Relaxed structures: F-43m InP(100) on Fm-3m LaP(100)

2 cells of InP(100) on 2 of LaP(100), with [001] along [001]; the film is strained by +2.8% and +2.8% in the plane and −3.4% along its normal. The learned potential PET-MAD placed the film on the substrate, for up to three pairs of terminations. DFT then relaxed up to 6 Å on each side of the interface, with the rest of the substrate held and the rest of the film rigid, and the same atoms of each slab alone.

The interface (16 In, 16 La and 32 P atoms), relaxed in r2SCAN+rVV10:
64
Lattice="4.2778 4.2778 0 -4.2778 4.2778 0 0 0 57.6" pbc="T T F"
P -0.001 0.009 6.689
La -2.137 2.151 6.74
La 2.141 2.151 6.74
P -0.001 4.287 6.689
La 0.003 0.008 9.684
P 2.133 2.144 9.651
La 0.003 4.286 9.684
P 2.133 6.421 9.651
P 0 0 12.664
La -2.139 2.139 12.664
La 2.139 2.139 12.664
P 0 4.278 12.664
La 0 0 15.689
P -2.139 2.139 15.689
P 2.139 2.139 15.689
La 0 4.278 15.689
P 0 0 18.713
La -2.139 2.139 18.713
La 2.139 2.139 18.713
P 0 4.278 18.713
La 0 0 21.738
P -2.139 2.139 21.738
P 2.139 2.139 21.738
La 0 4.278 21.738
P 0.003 4.327 24.749
P 0.003 8.498 24.748
La -2.103 2.135 24.757
La 2.109 2.135 24.758
La 0.005 4.398 27.743
La 0.005 8.419 27.741
P -1.946 2.13 27.792
P 1.95 2.131 27.788
In -0.022 2.128 30.061
P -0.009 4.489 30.781
P -0.009 8.321 30.779
In -2.149 4.266 32.226
In 2.13 4.263 32.226
P 2.124 2.125 33.66
P 2.136 6.403 33.659
In -0.008 2.126 35.08
In -0.008 6.403 35.08
P -0.008 4.264 36.502
P -0.008 8.542 36.502
In -2.147 4.264 37.924
In 2.13 4.264 37.924
P -2.147 6.403 39.346
P 2.13 6.403 39.346
In -0.008 2.126 40.767
In -0.008 6.403 40.767
P -0.008 4.264 42.189
P -0.008 8.542 42.189
In -2.147 4.264 43.611
In 2.13 4.264 43.611
P -2.147 6.403 45.033
P 2.13 6.403 45.033
In -0.008 2.126 46.455
In -0.008 6.403 46.455
P -0.01 4.27 47.874
P -0.011 8.536 47.873
In -2.148 4.269 49.311
In 2.13 4.267 49.311
P -1.89 2.13 50.817
P 1.889 2.131 50.816
In 0.001 6.396 50.988

The strained slab of F-43m InP(100) alone (16 In and 16 P atoms), relaxed in r2SCAN+rVV10:
32
Lattice="4.2778 4.2778 0 -4.2778 4.2778 0 0 0 33.6" pbc="T T F"
In -0.004 2.122 6.528
P -0.004 4.504 6.724
P -0.004 8.294 6.723
In -2.143 4.259 8.245
In 2.135 4.258 8.245
P -2.144 6.397 9.689
P 2.137 6.397 9.689
In -0.003 2.119 11.11
In -0.003 6.397 11.11
P -0.003 4.258 12.531
P -0.003 8.536 12.531
In -2.142 4.258 13.953
In 2.135 4.258 13.953
P -2.142 6.397 15.375
P 2.135 6.397 15.375
In -0.003 2.119 16.797
In -0.003 6.397 16.797
P -0.003 4.258 18.218
P -0.003 8.536 18.218
In -2.142 4.258 19.64
In 2.135 4.258 19.64
P -2.142 6.397 21.062
P 2.135 6.397 21.062
In -0.003 2.119 22.484
In -0.003 6.397 22.484
P -0.005 4.263 23.903
P -0.006 8.53 23.902
In -2.143 4.263 25.34
In 2.135 4.26 25.34
P -1.885 2.123 26.846
P 1.894 2.124 26.845
In 0.006 6.389 27.017

The interface (16 In, 16 La and 32 P atoms), relaxed in r2SCAN+rVV10:
64
Lattice="4.2778 4.2778 0 -4.2778 4.2778 0 0 0 60.48" pbc="T T F"
P -0.001 0.009 7.493
La -2.137 2.151 7.544
La 2.141 2.151 7.544
P -0.001 4.287 7.493
La 0.003 0.008 10.488
P 2.133 2.144 10.455
La 0.003 4.286 10.488
P 2.133 6.421 10.455
P 0 0 13.468
La -2.139 2.139 13.468
La 2.139 2.139 13.468
P 0 4.278 13.468
La 0 0 16.493
P -2.139 2.139 16.493
P 2.139 2.139 16.493
La 0 4.278 16.493
P 0 0 19.517
La -2.139 2.139 19.517
La 2.139 2.139 19.517
P 0 4.278 19.517
La 0 0 22.542
P -2.139 2.139 22.542
P 2.139 2.139 22.542
La 0 4.278 22.542
La 2.142 6.412 25.5
P -4.26 4.28 25.582
P 0.017 4.265 25.582
La -2.124 6.412 25.56
P 2.131 6.408 28.282
La -4.249 4.262 28.599
La 0.028 4.277 28.597
P -2.08 6.407 28.596
P 1.264 6.406 30.259
In 2.027 2.123 31.265
In -0.897 2.122 31.679
P 2.937 4.12 32.772
P -1.339 4.403 32.772
In -3.465 4.213 34.2
In 0.812 4.309 34.201
P 0.787 2.122 35.639
P 0.787 6.4 35.639
In -1.352 2.122 37.061
In -1.352 6.4 37.061
P -1.352 4.261 38.483
P 2.926 4.261 38.483
In -3.491 4.261 39.904
In 0.787 4.261 39.904
P 0.787 2.122 41.326
P 0.787 6.4 41.326
In -1.352 2.122 42.748
In -1.352 6.4 42.748
P -1.352 4.261 44.17
P 2.926 4.261 44.17
In -3.491 4.261 45.591
In 0.787 4.261 45.591
P 0.787 2.122 47.013
P 0.787 6.4 47.013
In -1.38 2.127 48.431
In -1.324 6.405 48.43
P -1.355 4.266 49.881
P 2.926 4.265 49.878
In 0.787 3.752 51.212
In -3.494 4.779 51.218
P 0.79 2.131 53.022

The strained slab of F-43m InP(100) alone (16 In and 16 P atoms), relaxed in r2SCAN+rVV10:
32
Lattice="4.2778 4.2778 0 -4.2778 4.2778 0 0 0 38.4" pbc="T T F"
P 0.809 6.102 7.514
In -1.849 2.171 9.28
In -0.812 6.449 9.28
P -1.349 4.292 10.638
P 2.969 4.293 10.638
In 0.81 4.234 12.068
In -3.468 4.273 12.097
P 0.812 2.116 13.509
P 0.812 6.394 13.509
In -1.327 2.116 14.931
In -1.327 6.394 14.931
P -1.327 4.255 16.353
P 2.951 4.255 16.353
In -3.466 4.255 17.775
In 0.812 4.255 17.775
P 0.812 2.116 19.196
P 0.812 6.394 19.196
In -1.327 2.116 20.618
In -1.327 6.394 20.618
P -1.327 4.255 22.04
P 2.951 4.255 22.04
In -3.466 4.255 23.462
In 0.812 4.255 23.462
P 0.812 2.116 24.884
P 0.812 6.394 24.884
In -1.355 2.121 26.301
In -1.3 6.4 26.3
P 2.951 4.26 27.748
P -1.331 4.26 27.751
In 0.812 3.746 29.082
In -3.469 4.773 29.088
P 0.815 2.125 30.893
